Relaxed structures from a DFT study of interstitial Al in Al3Ir (P63/mmc)

They can include metastable forms and reference structures, such as a clean host or a free molecule. Learned potentials proposed many of the starting structures, and made any amorphous part.

A periodic cell (Al145Ir48), relaxed in r2SCAN:
193
Lattice="12.8153 -7.3989 0 0 14.7978 0 0 0 15.4911" pbc="T T T"
Al 4.361 -2.514 0.584
Al 10.724 1.176 0.644
Al 2.049 1.258 0.622
Al 4.346 4.927 0.644
Al 12.754 5 0.621
Al 10.79 -6.227 0.74
Al 8.305 -2.5 0.672
Al 6.415 1.242 0.67
Al 8.481 4.717 0.677
Al 0.158 5.099 0.677
Al 2.135 8.626 0.67
Al 6.32 8.861 0.672
Al 10.723 -3.601 1.063
Al 8.482 7.316 1.062
Al 4.213 0.03 1.846
Al 2.083 11.139 1.846
Ir 2.061 -1.187 1.949
Ir 6.293 -1.195 1.856
Ir 8.534 2.318 1.915
Ir 0.096 2.513 1.939
Ir 10.689 6.064 1.939
Ir 2.263 6.253 1.915
Ir 4.185 9.95 1.856
Ir 8.599 -4.962 1.951
Ir 10.772 -1.152 1.968
Al 8.522 -0.134 1.984
Ir 4.25 2.486 1.955
Ir 12.79 2.48 1.955
Al 10.618 3.64 1.996
Al 2.159 3.787 1.996
Ir 6.386 6.05 1.968
Al 4.38 7.489 1.983
Al 12.745 -7.355 2.146
Al 6.437 3.603 2.136
Al 0.102 7.426 2.136
Al 6.407 -3.696 2.255
Al 4.13 -2.381 3.186
Al 2.232 1.257 3.236
Al 0.031 12.241 3.236
Al 9.279 -2.759 3.286
Al 12.408 -2.71 3.319
Al 10.608 1.254 3.26
Al 4.221 4.989 3.26
Al 8.554 5.41 3.318
Al 7.029 8.147 3.285
Al 10.799 -4.858 3.355
Al 6.411 0.995 3.351
Al 9.608 7.878 3.354
Al 2.347 8.753 3.351
Al 6.507 -1.997 4.328
Al 4.986 10.166 4.328
Al 7.7 -4.443 4.431
Al 8.459 2.613 4.448
Al 1.969 6.17 4.448
Al 2.103 -1.211 4.511
Al 4.364 2.519 4.507
Al 0.003 9.763 4.507
Al 10.743 -1.079 4.58
Al 0.197 2.34 4.568
Al 6.309 6.039 4.58
Al 10.89 6.064 4.567
Al 10.697 -3.689 5.574
Al 8.546 7.384 5.574
Al 4.36 -0.01 5.659
Al 8.469 0.039 5.665
Al 4.203 7.449 5.665
Al 2.191 11.032 5.659
Ir 10.819 -6.243 5.783
Ir 4.257 -2.455 5.776
Ir 8.556 -2.413 5.822
Ir 2.215 1.218 5.816
Ir 10.654 1.213 5.832
Al 2.178 3.705 5.836
Al 10.699 3.665 5.835
Ir 4.28 4.969 5.832
Ir 6.371 8.6 5.822
Ir 0.055 12.275 5.816
Al 0.087 -0.047 5.945
Ir 6.399 1.354 5.883
Ir 0.056 4.937 5.863
Ir 8.57 4.887 5.863
Ir 2.03 8.584 5.883
Al 12.772 -0.022 5.975
Al 6.408 3.753 5.975
Al 6.393 -3.688 6.63
Al 8.713 -5.027 6.971
Al 6.423 -1.079 7.02
Al 4.148 9.78 7.019
Al 12.76 -4.853 7.141
Al 2.244 -1.292 7.128
Al 4.259 2.411 7.145
Al 8.572 2.425 7.117
Al 2.188 6.167 7.117
Al 10.586 6.179 7.141
Al 0.044 9.909 7.145
Al 10.593 -1.304 7.168
Al 6.428 6.281 7.168
Al 4.381 -2.526 8.298
Al 8.44 -2.541 8.324
Al 6.424 8.764 8.324
Al 10.714 -6.182 8.361
Al 2.09 1.216 8.363
Al 10.713 1.216 8.38
Al 6.423 1.269 8.408
Al 4.307 4.917 8.38
Al 8.508 4.888 8.389
Al 0.023 4.99 8.389
Al 12.81 4.985 8.363
Al 2.115 8.606 8.408
Al 6.406 -3.695 9.469
Al 4.249 0.001 9.642
Al 2.126 11.122 9.642
Al 12.801 -7.387 9.749
Ir 8.603 -4.964 9.679
Al 10.688 -3.685 9.653
Ir 2.104 -1.211 9.684
Ir 6.398 -1.169 9.676
Ir 10.712 -1.225 9.719
Al 8.559 -0.024 9.659
Ir 8.551 2.45 9.7
Ir 0.009 2.476 9.697
Ir 4.27 2.472 9.705
Ir 12.812 2.47 9.705
Al 2.146 3.709 9.683
Al 10.679 3.69 9.683
Ir 6.42 6.138 9.718
Ir 2.156 6.172 9.7
Ir 10.678 6.158 9.697
Al 4.303 7.402 9.659
Al 8.538 7.389 9.653
Ir 4.214 9.847 9.676
Al 6.413 3.684 9.761
Al 0.018 7.407 9.761
Al 4.279 -2.467 10.936
Al 10.653 -6.147 11.005
Al 8.53 -2.503 10.972
Al 6.405 1.194 11.017
Al 10.652 1.21 11.022
Al 2.144 1.26 11.01
Al 0.003 4.908 11.018
Al 8.569 4.948 11.018
Al 12.799 4.917 11.01
Al 4.28 4.972 11.022
Al 2.171 8.659 11.017
Al 6.435 8.667 10.972
Al 6.408 -1.278 12.213
Al 2.127 -1.225 12.236
Al 8.523 2.493 12.248
Al 2.105 6.175 12.249
Al 4.314 9.892 12.213
Al 8.571 -4.945 12.294
Al 12.77 -4.935 12.284
Al 10.69 -1.294 12.288
Al 12.806 2.438 12.257
Al 4.294 2.493 12.257
Al 6.469 6.192 12.288
Al 10.662 6.211 12.284
Ir 10.724 -6.189 13.535
Ir 4.262 -2.458 13.506
Ir 8.491 -2.427 13.539
Al 4.272 0.005 13.51
Al 8.546 0.005 13.514
Al 4.272 7.399 13.514
Ir 6.35 8.662 13.539
Al 2.135 11.1 13.51
Al 6.409 -3.697 13.611
Al 0.013 -0.004 13.627
Al 12.807 0.005 13.625
Ir 2.157 1.229 13.558
Ir 6.402 1.241 13.562
Ir 10.681 1.239 13.565
Al 2.147 3.692 13.56
Al 6.402 3.709 13.625
Al 10.694 3.698 13.56
Ir 4.27 4.933 13.565
Ir 8.55 4.86 13.552
Ir 0.069 4.968 13.552
Ir 2.128 8.638 13.562
Ir 0.017 12.32 13.558
Al 10.675 -3.687 13.818
Al 8.533 7.402 13.818
Al 6.381 -1.165 14.825
Al 4.202 9.859 14.825
Al 8.627 -4.978 14.929
Al 12.778 -4.837 14.908
Al 10.632 -1.291 14.93
Al 2.158 -1.243 14.888
Al 4.259 2.446 14.902
Al 8.568 2.377 14.866
Al 2.228 6.194 14.866
Al 6.436 6.24 14.93
Al 10.58 6.155 14.908
Al 0.014 9.891 14.902

A periodic cell (Al145Ir48), relaxed in r2SCAN:
193
Lattice="12.8153 -7.3989 0 0 14.7978 0 0 0 15.4911" pbc="T T T"
Al 10.556 -6.091 0.584
Al 4.254 -2.454 0.608
Al 8.548 -2.461 0.617
Al 6.411 1.23 0.617
Al 10.676 1.236 0.617
Al 2.262 1.306 0.584
Al 0.001 4.913 0.608
Al 4.27 4.939 0.617
Al 8.563 4.945 0.608
Al 2.142 8.634 0.617
Al 6.406 8.629 0.617
Al 0.001 12.189 0.584
Al 0.001 0.002 0.721
Ir 8.52 -4.917 1.933
Al 6.391 -3.688 1.933
Al 10.694 -3.705 1.935
Ir 2.065 -1.19 1.933
Ir 6.399 -1.225 1.933
Ir 10.68 -1.243 1.933
Al 4.26 -0.007 1.935
Al 8.545 0.002 1.933
Ir 0.001 2.385 1.933
Ir 4.298 2.482 1.933
Ir 8.555 2.473 1.933
Al 2.123 3.694 1.933
Al 6.426 3.711 1.933
Al 10.68 3.716 1.934
Ir 2.138 6.156 1.933
Ir 6.418 6.174 1.933
Ir 10.752 6.209 1.933
Al 0.001 7.38 1.933
Al 4.273 7.401 1.934
Al 8.558 7.392 1.933
Ir 0.001 9.838 1.933
Ir 4.263 9.872 1.933
Al 2.138 11.115 1.934
Al 0.001 0.002 3.145
Al 8.547 -2.46 3.249
Al 6.412 1.23 3.249
Al 10.675 1.234 3.249
Al 4.27 4.938 3.249
Al 2.142 8.634 3.249
Al 6.407 8.629 3.249
Al 10.556 -6.092 3.283
Al 4.255 -2.454 3.259
Al 2.262 1.307 3.283
Al 0.001 4.913 3.259
Al 8.563 4.945 3.259
Al 0.002 12.189 3.283
Al 8.49 -4.899 4.511
Al 2.101 -1.211 4.484
Al 6.409 -1.239 4.487
Al 10.687 -1.227 4.487
Al 0.001 2.427 4.484
Al 4.328 2.499 4.511
Al 8.538 2.471 4.487
Al 2.131 6.172 4.487
Al 6.408 6.16 4.487
Al 10.716 6.188 4.484
Al 0.001 9.803 4.511
Al 4.28 9.87 4.487
Al 0.001 0.002 5.693
Al 6.4 -3.693 5.842
Al 10.677 -3.688 5.782
Ir 4.276 -2.466 5.807
Ir 8.533 -2.458 5.805
Al 4.283 0 5.782
Al 8.545 0.002 5.798
Ir 6.421 1.241 5.805
Ir 10.68 1.221 5.805
Al 2.14 3.711 5.782
Al 6.417 3.706 5.842
Al 10.674 3.693 5.782
Ir 0.001 4.938 5.807
Ir 4.285 4.941 5.805
Ir 8.541 4.932 5.807
Al 0.001 7.391 5.842
Al 4.273 7.401 5.799
Al 8.534 7.398 5.782
Ir 2.137 8.62 5.805
Ir 6.397 8.641 5.805
Al 2.144 11.092 5.781
Ir 10.618 -6.128 5.86
Ir 2.2 1.271 5.86
Ir 0.001 12.261 5.86
Al 8.561 -4.94 7.132
Al 2.115 -1.219 7.111
Al 6.405 -1.218 7.125
Al 10.671 -1.242 7.125
Al 0.001 2.443 7.111
Al 4.257 2.459 7.132
Al 8.558 2.465 7.125
Al 2.146 6.157 7.125
Al 6.413 6.18 7.125
Al 10.702 6.18 7.111
Al 0.002 9.885 7.132
Al 4.259 9.864 7.125
Al 10.68 -6.164 8.372
Al 4.26 -2.457 8.358
Al 8.534 -2.468 8.36
Al 2.137 1.235 8.372
Al 6.411 1.246 8.36
Al 10.69 1.227 8.36
Al 0.001 4.919 8.358
Al 4.284 4.931 8.36
Al 8.558 4.941 8.358
Al 2.128 8.626 8.36
Al 6.406 8.645 8.36
Al 0.001 12.333 8.372
Ir 8.531 -4.923 9.679
Al 6.395 -3.69 9.679
Al 10.675 -3.702 9.679
Ir 2.133 -1.229 9.679
Ir 6.404 -1.224 9.679
Ir 10.676 -1.24 9.679
Al 0.001 0.002 9.679
Al 4.272 0.008 9.679
Al 8.545 0.002 9.678
Ir 0.001 2.463 9.679
Ir 4.287 2.476 9.679
Ir 8.554 2.468 9.679
Al 2.142 3.697 9.678
Al 6.423 3.709 9.679
Al 10.687 3.699 9.679
Ir 2.141 6.159 9.679
Ir 6.414 6.175 9.679
Ir 10.685 6.17 9.679
Al 0.001 7.384 9.679
Al 4.273 7.401 9.679
Al 8.546 7.407 9.678
Ir 0.001 9.851 9.679
Ir 4.263 9.867 9.679
Al 2.131 11.097 9.678
Al 10.68 -6.164 10.986
Al 4.26 -2.457 11
Al 8.533 -2.468 10.998
Al 2.137 1.235 10.986
Al 6.412 1.246 10.998
Al 10.689 1.227 10.998
Al 0.001 4.919 11
Al 4.284 4.93 10.998
Al 8.558 4.942 11
Al 2.128 8.626 10.998
Al 6.407 8.645 10.998
Al 0.002 12.333 10.986
Al 8.561 -4.94 12.226
Al 2.116 -1.218 12.247
Al 6.404 -1.218 12.233
Al 10.671 -1.242 12.233
Al 0.001 2.443 12.247
Al 4.257 2.458 12.226
Al 8.558 2.465 12.233
Al 2.147 6.157 12.233
Al 6.413 6.181 12.233
Al 10.703 6.179 12.247
Al 0.001 9.885 12.226
Al 4.26 9.864 12.233
Ir 10.618 -6.128 13.498
Al 6.4 -3.693 13.516
Ir 2.2 1.271 13.499
Al 6.417 3.706 13.516
Al 0.001 7.391 13.516
Ir 0.001 12.261 13.499
Al 10.677 -3.688 13.576
Ir 4.276 -2.467 13.551
Ir 8.533 -2.458 13.553
Al 4.283 -0.001 13.577
Al 8.545 0.002 13.559
Ir 6.421 1.242 13.553
Ir 10.681 1.221 13.553
Al 2.14 3.711 13.575
Al 10.674 3.693 13.577
Ir 0.001 4.938 13.551
Ir 4.285 4.941 13.553
Ir 8.541 4.932 13.55
Al 4.273 7.401 13.561
Al 8.534 7.398 13.575
Ir 2.137 8.62 13.553
Ir 6.397 8.64 13.553
Al 2.144 11.092 13.575
Al 0.001 0.002 13.664
Al 8.489 -4.9 14.847
Al 4.328 2.5 14.847
Al 0.002 9.803 14.847
Al 2.101 -1.211 14.873
Al 6.41 -1.24 14.87
Al 10.687 -1.227 14.87
Al 0.002 2.426 14.873
Al 8.537 2.471 14.87
Al 2.13 6.171 14.87
Al 6.409 6.159 14.87
Al 10.716 6.189 14.873
Al 4.28 9.871 14.87

A periodic cell (Al145Ir48), relaxed in r2SCAN:
193
Lattice="12.8153 -7.3989 0 0 14.7978 0 0 0 15.4911" pbc="T T T"
Al 10.804 -6.1 0.576
Al 8.574 -2.528 0.589
Al 4.301 -2.438 0.636
Al 10.724 1.234 0.636
Al 6.311 1.297 0.611
Al 12.783 4.98 0.589
Al 2.149 8.507 0.611
Al 12.629 -2.419 0.729
Al 2.089 1.038 0.728
Al 8.542 4.877 0.652
Al 4.44 5.024 0.697
Al 6.364 8.648 0.652
Al 2.165 3.71 1.07
Ir 10.543 -1.132 1.842
Al 8.458 0.058 1.776
Al 8.597 7.423 1.752
Al 2.148 10.986 1.776
Ir 2.161 13.386 1.842
Ir 6.351 -1.213 1.935
Ir 12.81 2.397 1.935
Ir 4.339 2.465 1.948
Ir 8.515 2.49 1.929
Ir 10.68 6.117 1.899
Ir 2.174 6.215 1.948
Ir 6.513 6.22 1.888
Ir 4.284 9.819 1.929
Ir 8.507 9.88 1.899
Ir 0.006 2.463 1.959
Al 10.678 3.657 1.981
Al 6.376 11.109 1.981
Al 12.776 -0.084 2.075
Al 4.185 -0.001 2.075
Al 6.421 3.776 2.106
Al 4.351 7.363 2.106
Al 10.644 -3.615 2.174
Al 0.061 14.715 2.174
Al 10.564 8.559 3.127
Al 8.452 -2.278 3.192
Al 6.47 1.203 3.23
Al 2.147 8.691 3.23
Al 0.123 12.148 3.192
Al 10.588 1.103 3.304
Al 2.202 2.18 3.318
Al 0.858 4.506 3.318
Al 3.681 4.585 3.33
Al 8.663 5.121 3.322
Al 6.637 8.632 3.322
Al 4.119 12.308 3.304
Al 10.791 -1.7 4.347
Al 1.792 -0.912 4.346
Al 9.035 -4.542 4.439
Al 11.717 -4.145 4.398
Al 0.139 1.112 4.398
Al 6.246 6.066 4.422
Al 11.268 6.386 4.439
Al 6.35 -1.275 4.499
Al 12.756 2.427 4.499
Al 8.547 2.587 4.48
Al 4.384 9.798 4.48
Al 4.45 2.363 4.566
Al 2.142 6.362 4.566
Al 2.145 3.698 5.493
Al 8.542 7.392 5.515
Al 8.598 0.052 5.63
Al 2.215 11.11 5.63
Ir 10.702 -6.16 5.758
Ir 8.538 -2.38 5.776
Al 4.302 -0.089 5.795
Al 12.76 0.061 5.795
Ir 2.234 1.185 5.825
Ir 6.427 1.212 5.799
Ir 10.669 1.383 5.85
Al 10.677 3.817 5.774
Ir 4.293 4.938 5.844
Ir 0.013 5.031 5.825
Ir 2.133 8.65 5.799
Al 6.514 11.028 5.774
Ir 4.402 12.238 5.85
Ir 0.077 12.273 5.776
Al 6.396 3.685 5.905
Ir 8.481 4.926 5.858
Al 4.259 7.386 5.905
Ir 6.376 8.571 5.858
Al 10.626 -3.638 6.678
Al 0.032 14.71 6.678
Al 10.632 -1.049 7.047
Al 0.185 2.566 6.983
Al 2.278 13.421 7.047
Al 6.496 -1.235 7.115
Al 8.567 2.443 7.118
Al 6.479 6.2 7.095
Al 10.47 6.194 7.081
Al 8.469 9.66 7.082
Al 0.048 9.933 7.115
Al 4.269 9.888 7.118
Al 4.168 2.494 7.15
Al 2.113 6.052 7.15
Al 10.801 -6.102 8.277
Al 8.59 -2.539 8.303
Al 12.72 -2.454 8.342
Al 2.104 1.134 8.342
Al 6.38 1.252 8.35
Al 12.782 4.999 8.303
Al 2.144 8.589 8.35
Al 4.347 -2.466 8.382
Al 10.723 1.288 8.382
Al 8.508 4.882 8.396
Al 4.333 4.961 8.374
Al 6.352 8.616 8.396
Al 10.672 -3.705 9.425
Al 12.812 7.385 9.424
Al 8.53 0 9.618
Al 2.153 3.702 9.613
Al 8.565 7.405 9.603
Al 2.135 11.076 9.618
Al 6.406 -3.692 9.702
Ir 6.397 -1.225 9.683
Ir 10.675 -1.165 9.681
Al 4.273 0.009 9.703
Ir 0.051 2.489 9.709
Ir 4.292 2.473 9.708
Ir 8.539 2.466 9.689
Al 6.412 3.699 9.738
Al 10.69 3.684 9.701
Ir 10.636 6.112 9.679
Ir 2.158 6.17 9.707
Ir 6.414 6.162 9.691
Al 0.014 7.385 9.703
Al 4.279 7.393 9.738
Ir 0.008 9.842 9.682
Ir 8.481 9.844 9.679
Ir 4.275 9.851 9.689
Ir 2.198 13.517 9.681
Al 10.728 -6.144 10.92
Al 8.594 -2.466 10.94
Al 0.031 12.365 10.94
Al 12.803 -2.519 10.971
Al 2.09 1.238 10.971
Al 6.412 1.22 11
Al 10.656 1.21 10.998
Al 4.239 4.907 11.013
Al 8.559 4.974 11.007
Al 2.132 8.632 11
Al 6.457 8.614 11.007
Al 4.246 12.313 10.998
Al 8.579 -4.911 12.214
Al 6.414 -1.267 12.226
Al 10.714 -1.256 12.216
Al 2.139 -1.202 12.216
Al 8.539 2.494 12.239
Al 12.795 2.479 12.226
Al 6.368 6.136 12.237
Al 10.721 6.176 12.214
Al 4.3 9.838 12.239
Al 0.024 2.473 12.269
Al 4.239 2.46 12.279
Al 2.12 6.131 12.279
Ir 8.548 -2.473 13.517
Al 8.557 -0.004 13.487
Ir 6.434 1.214 13.549
Ir 10.683 1.249 13.545
Al 8.54 7.391 13.465
Ir 10.667 8.618 13.519
Ir 2.138 8.654 13.549
Al 2.144 11.102 13.487
Ir 0.003 12.329 13.517
Ir 4.293 12.317 13.545
Al 12.809 -7.397 13.585
Al 10.684 -3.716 13.585
Ir 12.765 -2.436 13.551
Al 4.294 -0.007 13.576
Ir 2.143 1.165 13.551
Al 6.407 3.678 13.601
Al 10.682 3.707 13.565
Ir 8.544 4.924 13.554
Ir 4.328 4.959 13.555
Al 0.011 7.412 13.576
Al 4.258 7.399 13.601
Ir 6.406 8.627 13.554
Al 6.422 11.087 13.565
Al 2.142 3.697 13.771
Al 10.641 -1.198 14.823
Al 6.479 6.201 14.85
Al 2.153 13.504 14.823
Al 6.434 -1.214 14.873
Al 8.551 2.43 14.877
Al 0.12 2.529 14.92
Al 4.166 2.507 14.921
Al 2.123 6.044 14.921
Al 10.631 6.183 14.858
Al 8.539 9.805 14.858
Al 0.035 9.869 14.873
Al 4.25 9.88 14.877

A periodic cell (Al145Ir48), relaxed in r2SCAN:
193
Lattice="12.8153 -7.3989 0 0 14.7978 0 0 0 15.4911" pbc="T T T"
Al 12.796 -2.581 0.61
Al 6.391 1.132 0.578
Al 10.66 1.246 0.635
Al 4.253 4.945 0.635
Al 8.634 5.009 0.61
Al 2.216 8.699 0.578
Al 10.493 -6.057 0.714
Al 8.675 -2.402 0.73
Al 2.316 1.277 0.728
Al 6.418 8.489 0.73
Al 0.053 12.156 0.728
Al 4.098 -2.365 0.761
Al 12.762 -7.367 1.099
Al 6.396 -3.691 1.196
Al 6.511 3.689 1.738
Al 0.062 7.317 1.738
Ir 12.812 2.313 1.837
Ir 4.404 2.549 1.838
Ir 8.473 -4.891 1.915
Ir 2.051 -1.182 1.946
Ir 6.449 -1.189 1.918
Ir 10.775 -1.229 1.88
Ir 8.623 2.449 1.937
Ir 2.192 6.108 1.937
Ir 6.453 6.083 1.88
Ir 4.256 9.809 1.918
Ir 12.77 -4.857 1.957
Ir 10.592 6.17 1.957
Al 8.62 -0.04 2.071
Al 2.181 3.626 2.063
Al 10.767 3.699 2.063
Al 4.346 7.355 2.071
Al 10.598 -3.688 2.163
Al 4.291 0.053 2.168
Al 8.494 7.466 2.163
Al 2.101 11.058 2.168
Al 6.513 1.42 3.168
Al 8.462 4.886 3.232
Al 0 5.029 3.232
Al 2.028 8.449 3.168
Al 11.248 -6.492 3.336
Al 5.075 -2.928 3.327
Al 1.276 0.836 3.322
Al 10.868 1.201 3.298
Al 4.396 4.788 3.298
Al 12.73 5.878 3.322
Al 7.839 -2.755 3.422
Al 6.307 9.388 3.422
Al 4.165 1.965 4.335
Al 0.383 10.211 4.335
Al 10.461 -1.351 4.407
Al 3.224 -0.467 4.365
Al 6.403 6.416 4.406
Al 2.018 12.242 4.365
Al 8.795 -5.076 4.452
Al 5.816 -0.726 4.45
Al 8.613 2.415 4.497
Al 2.216 6.133 4.497
Al 3.538 10.127 4.45
Al 0.002 2.682 4.565
Al 10.495 6.059 4.565
Al 12.812 -7.395 5.495
Al 6.424 -3.707 5.486
Al 12.706 -0.004 5.592
Al 6.358 3.798 5.592
Ir 4.214 -2.432 5.784
Al 8.417 -0.072 5.775
Ir 10.537 1.142 5.844
Ir 2.125 1.339 5.823
Ir 6.41 1.363 5.779
Al 10.658 3.607 5.794
Al 2.206 3.766 5.795
Ir 0.029 4.948 5.808
Ir 8.546 4.902 5.808
Ir 12.72 4.891 5.823
Ir 4.281 5.104 5.844
Al 4.272 7.546 5.774
Ir 2.026 8.567 5.779
Ir 10.676 -6.162 5.868
Al 10.72 -3.708 5.928
Ir 8.619 -2.523 5.889
Al 8.573 7.37 5.928
Ir 6.495 8.597 5.889
Al 4.317 0.076 6.664
Al 2.094 11.024 6.664
Al 1.958 -1.129 6.971
Al 12.676 2.308 7.035
Al 4.34 2.668 7.035
Al 8.465 -4.886 7.11
Al 6.482 -1.468 7.075
Al 10.682 -1.205 7.089
Al 8.45 2.481 7.112
Al 2.078 6.242 7.112
Al 6.386 6.152 7.089
Al 4.514 9.92 7.075
Al 0.036 2.351 7.155
Al 10.798 6.194 7.155
Al 4.153 -2.397 8.299
Al 6.364 1.161 8.304
Al 2.243 1.251 8.34
Al 2.178 8.708 8.304
Al 0.039 12.231 8.34
Al 10.623 -6.132 8.391
Al 8.613 -2.47 8.409
Al 12.8 -2.502 8.35
Al 10.598 1.23 8.375
Al 4.235 5.006 8.375
Al 8.569 4.966 8.35
Al 6.447 8.576 8.409
Al 4.28 0.003 9.454
Al 2.139 11.092 9.454
Al 12.799 -7.388 9.616
Al 6.393 -3.689 9.611
Al 6.422 3.701 9.611
Al 0.007 7.387 9.611
Ir 8.542 -4.93 9.719
Ir 12.796 -4.918 9.713
Ir 6.464 -1.251 9.688
Ir 2.088 -1.204 9.711
Ir 10.683 -1.238 9.686
Al 8.546 0.007 9.709
Ir 12.756 2.428 9.678
Ir 4.277 2.539 9.678
Ir 8.554 2.475 9.681
Al 2.125 3.697 9.695
Al 10.678 3.713 9.695
Ir 2.135 6.154 9.682
Ir 6.415 6.167 9.685
Ir 10.659 6.178 9.712
Al 4.268 7.395 9.709
Ir 4.316 9.828 9.688
Al 10.675 -3.697 9.752
Al 8.54 7.404 9.753
Al 6.364 1.231 10.946
Al 2.117 8.673 10.946
Al 10.705 -6.179 11.027
Al 8.491 -2.485 11.023
Al 4.233 -2.442 10.95
Al 2.141 1.193 10.974
Al 10.712 1.22 10.991
Al 0.013 4.946 10.998
Al 4.301 4.913 10.991
Al 8.539 4.917 10.998
Al 6.398 8.689 11.023
Al 0.039 12.35 10.974
Al 10.648 -1.257 12.232
Al 6.379 -1.229 12.25
Al 4.24 2.448 12.215
Al 8.547 2.432 12.227
Al 2.169 6.182 12.227
Al 6.414 6.207 12.231
Al 0.002 9.904 12.215
Al 4.255 9.891 12.25
Al 8.564 -4.943 12.277
Al 2.122 -1.224 12.271
Al 0.015 2.447 12.283
Al 10.705 6.165 12.283
Al 12.808 0.005 13.472
Ir 6.407 1.249 13.51
Ir 10.662 1.227 13.534
Al 6.401 3.705 13.472
Ir 8.528 4.916 13.54
Ir 0.008 4.956 13.54
Ir 4.269 4.953 13.534
Ir 2.123 8.627 13.51
Ir 10.641 -6.142 13.563
Al 6.411 -3.7 13.632
Al 10.7 -3.7 13.616
Ir 4.246 -2.45 13.551
Ir 8.582 -2.449 13.564
Al 4.279 -0.001 13.6
Al 8.525 -0.003 13.585
Ir 2.183 1.267 13.553
Al 2.131 3.715 13.577
Al 10.665 3.698 13.577
Ir 12.81 4.877 13.553
Al 4.266 7.419 13.585
Al 8.556 7.384 13.616
Ir 6.413 8.593 13.564
Al 2.142 11.095 13.6
Al 0.004 -0.001 13.746
Al 12.805 2.407 14.826
Al 4.319 2.507 14.826
Al 6.406 6.118 14.85
Al 8.448 -4.876 14.891
Al 6.401 -1.355 14.902
Al 2.057 -1.186 14.91
Al 10.721 -1.205 14.85
Al 0.007 2.349 14.93
Al 8.525 2.489 14.877
Al 2.109 6.173 14.877
Al 10.787 6.22 14.93
Al 4.375 9.934 14.902
